Relaxed structures: In0.75Ga0.25P/AlAs0.5Sb0.5 on InP(110)

Each layer is strained to the substrate's lattice, and an alloy is one quasirandom cell.

A superlattice of the two layers (Al32As16Ga8In24P32Sb16), relaxed in r2SCAN:
128
Lattice="8.3226 0 0 0 11.77 0 0 0 32.916" pbc="T T T"
P 2.069 4.264 0.914
P 6.252 4.249 0.972
In 8.321 5.766 1.036
P 2.058 10.207 1.005
P 6.261 10.203 0.963
In 0.002 11.73 0.956
In 4.155 11.687 1.007
In 4.162 5.703 1.07
In 2.093 2.854 3.049
In 6.22 8.703 3.042
P 8.322 1.401 3.059
In 6.222 2.861 3.118
P 4.161 7.177 3.144
P 8.318 7.217 3.144
In 2.097 8.693 3.087
P 4.151 1.308 3.173
P 2.081 4.508 5.023
P 6.136 10.291 5.034
P 6.236 4.547 5.076
Ga 0.02 5.843 5.083
Ga 4.135 5.841 5.098
In 0.018 11.62 5.072
Ga 4.145 11.642 5.088
P 2.183 10.203 5.159
P 4.159 1.323 6.977
In 2.096 2.861 6.992
In 6.223 2.864 7.015
P 0.102 7.301 6.982
P 4.059 7.273 7.009
Ga 2.101 8.702 7.031
In 6.224 8.688 7.009
P 0 1.407 7.069
P 2.079 10.076 9.003
P 2.088 4.287 9.093
P 6.233 4.322 9.093
In 0.019 5.792 9.083
In 4.141 5.782 9.095
P 6.246 10.163 9.08
In 0.019 11.634 9.101
In 4.144 11.623 9.087
P 4.148 1.287 11.234
P 0.004 1.367 11.178
In 2.093 2.838 11.181
In 6.223 2.855 11.186
P 4.162 7.19 11.219
P 8.319 7.215 11.221
In 2.095 8.688 11.161
In 6.224 8.7 11.156
P 2.082 4.501 13.13
Ga 0.025 5.822 13.147
P 6.136 10.286 13.139
P 6.239 4.525 13.156
Ga 4.134 5.821 13.155
P 2.18 10.208 13.226
In 0.012 11.629 13.235
Ga 4.146 11.645 13.171
P 4.143 1.353 15.058
In 2.1 2.916 15.135
In 6.223 2.887 15.132
P 4.05 7.231 15.096
P 0.111 7.269 15.062
In 6.227 8.64 15.085
Ga 2.096 8.71 15.094
P 0.019 1.446 15.234
Al 4.036 0.042 17.025
Al 0.031 5.902 17.019
Al 4.138 5.871 17.05
As 2.059 10.334 17.047
Al 0.126 0.135 17.187
As 2.071 4.51 17.243
As 6.258 4.551 17.169
Sb 6.262 10.418 17.216
Al 6.357 3.051 19.124
Al 2.078 9.045 19.134
As 0.049 1.616 19.212
Sb 4.133 1.602 19.191
Sb 0.047 7.386 19.231
Sb 4.117 7.397 19.2
Al 1.985 3.144 19.3
Al 6.245 8.907 19.339
Al 4.032 5.846 21.33
Al 0.011 0.344 21.36
As 2.036 4.424 21.431
Sb 6.272 4.437 21.384
Sb 2.046 10.456 21.38
Sb 6.289 10.465 21.447
Al 4.161 0.23 21.475
Al 0.116 5.962 21.47
As 0.032 1.626 23.491
As 4.129 1.632 23.5
Al 2.071 3.036 23.494
As 0.053 7.379 23.492
Sb 4.136 7.396 23.456
Al 6.376 8.806 23.491
Al 6.249 2.942 23.568
Al 1.973 8.927 23.555
Al 4.046 0.102 25.432
Al 0.013 5.87 25.447
Al 0.101 0.205 25.527
As 2.052 4.454 25.529
As 6.282 4.456 25.508
Al 4.162 5.765 25.522
As 2.038 10.451 25.499
Sb 6.269 10.435 25.555
Al 6.361 3.044 27.523
Al 2.075 9.044 27.524
As 0.046 1.63 27.568
Sb 4.135 1.615 27.614
Al 1.979 3.147 27.644
Sb 0.041 7.384 27.625
Sb 4.112 7.381 27.602
Al 6.238 8.912 27.698
Al 0.008 0.325 29.679
Al 4.029 5.851 29.743
As 2.027 4.429 29.793
Sb 6.271 4.453 29.772
Sb 2.042 10.44 29.782
Sb 6.286 10.454 29.828
Al 4.158 0.209 29.864
Al 0.107 5.981 29.878
As 0.013 1.607 31.783
Al 2.071 2.994 31.841
Sb 4.152 7.438 31.83
As 4.142 1.61 31.874
Al 6.244 2.925 31.939
As 0.024 7.421 31.878
Al 6.363 8.876 31.942
Al 1.974 8.907 31.963
